Relaxed crystal structures

Ba3SrSi8O8N8 (P1), relaxed in HSE06:
{"group": "P1", "cell": {"a": 4.803, "b": 5.525, "c": 14.341, "alpha": 89.13, "beta": 88.78, "gamma": 90}, "sites": [["Ba", "1a", 0, 0, 0], ["Ba", "1a", 0.0038, 0.506, 0.4357], ["Ba", "1a", 0.5012, 0.9783, 0.4984], ["Sr", "1a", 0.4706, 0.4674, 0.9319], ["Si", "1a", 0.4364, 0.9714, 0.7717], ["Si", "1a", 0.4435, 0.4775, 0.6684], ["Si", "1a", 0.4732, 0.2084, 0.1677], ["Si", "1a", 0.4713, 0.7029, 0.2607], ["Si", "1a", 0.967, 1.0051, 0.2675], ["Si", "1a", 0.9775, 0.5074, 0.1645], ["Si", "1a", 0.939, 0.2816, 0.7669], ["Si", "1a", 0.945, 0.7837, 0.6731], ["O", "1a", 0.0016, 0.0489, 0.3774], ["O", "1a", -0.0213, 0.3509, 0.8745], ["O", "1a", -0.0021, 0.8537, 0.5649], ["O", "1a", 0.0454, 0.5543, 0.0556], ["O", "1a", 0.5103, 0.1553, 0.0581], ["O", "1a", 0.5091, 0.6354, 0.3695], ["O", "1a", 0.4773, 0.9022, 0.88], ["O", "1a", 0.5018, 0.4283, 0.5594], ["N", "1a", 0.1182, 0.7272, 0.2367], ["N", "1a", 0.0877, 0.0007, 0.7442], ["N", "1a", 0.1218, 0.2291, 0.1973], ["N", "1a", 0.0913, 0.5017, 0.6954], ["N", "1a", 0.584, 0.2571, 0.744], ["N", "1a", 0.5886, 0.7585, 0.6972], ["N", "1a", 0.6223, 0.9826, 0.2355], ["N", "1a", 0.6254, 0.4852, 0.1914]]}

Sr5Al10Si14O48 (P1), relaxed in HSE06:
{"group": "P1", "cell": {"a": 7.198, "b": 7.71, "c": 19.937, "alpha": 99.95, "beta": 90.6, "gamma": 103.53}, "sites": [["Sr", "1a", 0, 0, 0], ["Sr", "1a", 0.0944, 0.3283, 0.1903], ["Sr", "1a", 0.31, 0.2757, 0.6831], ["Sr", "1a", 0.4168, 0.6604, 0.8577], ["Sr", "1a", 0.6624, 0.6263, 0.3544], ["Al", "1a", 0.0901, 0.2475, 0.8306], ["Al", "1a", 0.2272, 0.7101, 0.7083], ["Al", "1a", 0.3335, 0.3936, 0.0501], ["Al", "1a", 0.4481, 0.5688, 0.5003], ["Al", "1a", 0.5365, 0.2495, 0.8327], ["Al", "1a", 0.5834, 0.0552, 0.3784], ["Al", "1a", 0.5976, 0.209, 0.2475], ["Al", "1a", 0.7938, 0.9191, 0.1579], ["Al", "1a", 0.8784, 0.388, 0.0463], ["Al", "1a", 0.986, 0.8427, 0.8329], ["Si", "1a", 0.0219, 0.0661, 0.3815], ["Si", "1a", 0.1375, 0.4671, 0.3779], ["Si", "1a", 0.2295, 0.7784, 0.2982], ["Si", "1a", 0.236, 0.8574, 0.5796], ["Si", "1a", 0.2395, 0.9189, 0.1669], ["Si", "1a", 0.3313, 0.165, 0.5007], ["Si", "1a", 0.4812, 0.7899, 0.0415], ["Si", "1a", 0.5258, 0.0986, 0.9643], ["Si", "1a", 0.6444, 0.5225, 0.1723], ["Si", "1a", 0.6718, 0.7236, 0.7102], ["Si", "1a", 0.7763, 0.1251, 0.7059], ["Si", "1a", 0.8765, 0.4312, 0.6279], ["Si", "1a", 0.8907, 0.5857, 0.5008], ["Si", "1a", 0.8913, 0.5389, 0.9148], ["O", "1a", 0.0263, 0.7706, 0.5411], ["O", "1a", 0.033, 0.0677, 0.8724], ["O", "1a", 0.0423, 0.9639, 0.1437], ["O", "1a", 0.0522, 0.4469, 0.8775], ["O", "1a", 0.0735, 0.2508, 0.3472], ["O", "1a", 0.0937, 0.9033, 0.3334], ["O", "1a", 0.09, 0.3255, 0.0646], ["O", "1a", 0.0897, 0.501, 0.6627], ["O", "1a", 0.1289, 0.1161, 0.4557], ["O", "1a", 0.1416, 0.5653, 0.3097], ["O", "1a", 0.1702, 0.7665, 0.7912], ["O", "1a", 0.2064, 0.7615, 0.2156], ["O", "1a", 0.2281, 0.8814, 0.6613], ["O", "1a", 0.2918, 0.068, 0.5681], ["O", "1a", 0.3314, 0.8443, 0.0973], ["O", "1a", 0.3315, 0.3189, 0.8116], ["O", "1a", 0.3453, 0.5289, 0.4154], ["O", "1a", 0.367, 0.1044, 0.2095], ["O", "1a", 0.3682, 0.1928, 1.0021], ["O", "1a", 0.3854, 0.3751, 0.5352], ["O", "1a", 0.384, 0.7459, 0.5497], ["O", "1a", 0.4175, 0.578, 0.0105], ["O", "1a", 0.4334, 0.4474, 0.1337], ["O", "1a", 0.4436, 0.8436, 0.3303], ["O", "1a", 0.4441, 0.6423, 0.7169], ["O", "1a", 0.4622, 0.8829, 0.974], ["O", "1a", 0.4875, 0.0927, 0.4564], ["O", "1a", 0.5159, 0.0817, 0.8828], ["O", "1a", 0.603, 0.2307, 0.335], ["O", "1a", 0.6086, 0.1842, 0.7504], ["O", "1a", 0.6341, 0.4409, 0.2425], ["O", "1a", 0.6878, 0.6174, 0.48], ["O", "1a", 0.6794, 0.4499, 0.8789], ["O", "1a", 0.6969, 0.8684, 0.0732], ["O", "1a", 0.7016, 0.7386, 0.1973], ["O", "1a", 0.7183, 0.9069, 0.6776], ["O", "1a", 0.7374, 0.1826, 0.9999], ["O", "1a", 0.7409, 0.5627, 0.6601], ["O", "1a", 0.7649, 0.7636, 0.7862], ["O", "1a", 0.7759, 0.1251, 0.2044], ["O", "1a", 0.7977, 0.9845, 0.385], ["O", "1a", 0.7875, 0.2256, 0.6394], ["O", "1a", 0.808, 0.4529, 0.1278], ["O", "1a", 0.877, 0.4285, 0.5459], ["O", "1a", 0.9007, 0.5493, 0.996], ["O", "1a", 0.9459, 0.7502, 0.9073], ["O", "1a", 0.9752, 0.5293, 0.4256], ["O", "1a", 0.9841, 0.1868, 0.7458]]}

Sr3MgSi2O8 (C2/c), relaxed in HSE06:
{"group": "C2/c", "cell": {"a": 9.47, "b": 5.458, "c": 13.884, "beta": 91.07}, "sites": [["Sr", "4e", 0, 0.0578, 0.25], ["Sr", "8f", 0.1734, 0.4824, 0.589], ["Mg", "4a", 0, 0, 0], ["Si", "8f", 0.1592, 0.4876, 0.866], ["O", "8f", 0.0748, 0.2954, 0.4242], ["O", "8f", 0.075, 0.2311, 0.8849], ["O", "8f", 0.171, 0.4238, 0.2564], ["O", "8f", 0.1857, 0.0326, 0.0802]]}

Sr2Si5N8 (Pmn21), relaxed in HSE06:
{"group": "Pmn2_1", "cell": {"a": 5.701, "b": 6.829, "c": 9.326}, "sites": [["Sr", "2a", 0, 0.1157, 0], ["Sr", "2a", 0, 0.1258, 0.3684], ["Si", "2a", 0, 0.58, 0.9069], ["Si", "2a", 0, 0.5979, 0.4659], ["Si", "2a", 0, 0.945, 0.6905], ["Si", "4b", 0.2483, 0.6676, 0.185], ["N", "2a", 0, 0.4132, 0.5944], ["N", "2a", 0, 0.5752, 0.0962], ["N", "2a", 0, 0.8093, 0.8461], ["N", "2a", 0, 0.825, 0.5299], ["N", "4b", 0.2475, 0.0867, 0.6962], ["N", "4b", 0.2496, 0.5563, 0.3569]]}

SrSiN2 (P21/c), relaxed in HSE06:
{"group": "P2_1/c", "cell": {"a": 5.967, "b": 7.271, "c": 5.506, "beta": 112.95}, "sites": [["Sr", "4e", 0.3379, 0.5721, 0.1766], ["Si", "4e", 0.1071, 0.1412, 0.0684], ["N", "4e", 0.2068, 0.5891, 0.58], ["N", "4e", 0.2153, 0.2226, 0.3854]]}

SrSiTeO6 (P312), relaxed in HSE06:
{"group": "P312", "cell": {"a": 4.941, "c": 5.446}, "sites": [["Sr", "1a", 0, 0, 0], ["Si", "1d", "1/3", "2/3", 0.5], ["Te", "1f", "2/3", "1/3", 0.5], ["O", "6l", 0.0176, 0.3909, 0.6902]]}

SrGeTeO6 (P312), relaxed in HSE06:
{"group": "P312", "cell": {"a": 5.07, "c": 5.449}, "sites": [["Sr", "1a", 0, 0, 0], ["Ge", "1d", "1/3", "2/3", 0.5], ["Te", "1f", "2/3", "1/3", 0.5], ["O", "6l", 0.003, 0.3819, 0.696]]}

Sr3Ta6Si4O26 (P-62m), relaxed in HSE06:
{"group": "P-62m", "cell": {"a": 8.942, "c": 7.663}, "sites": [["Sr", "3f", 0.4026, 0, 0], ["Ta", "6i", 0.7617, 0, 0.254], ["Si", "4h", "1/3", "2/3", 0.2906], ["O", "2d", "1/3", "2/3", 0.5], ["O", "3f", 0.7786, 0, 0], ["O", "3g", 0.7208, 0, 0.5], ["O", "6i", 0.1862, 0, 0.2647], ["O", "12l", 0.1769, 0.6859, 0.209]]}
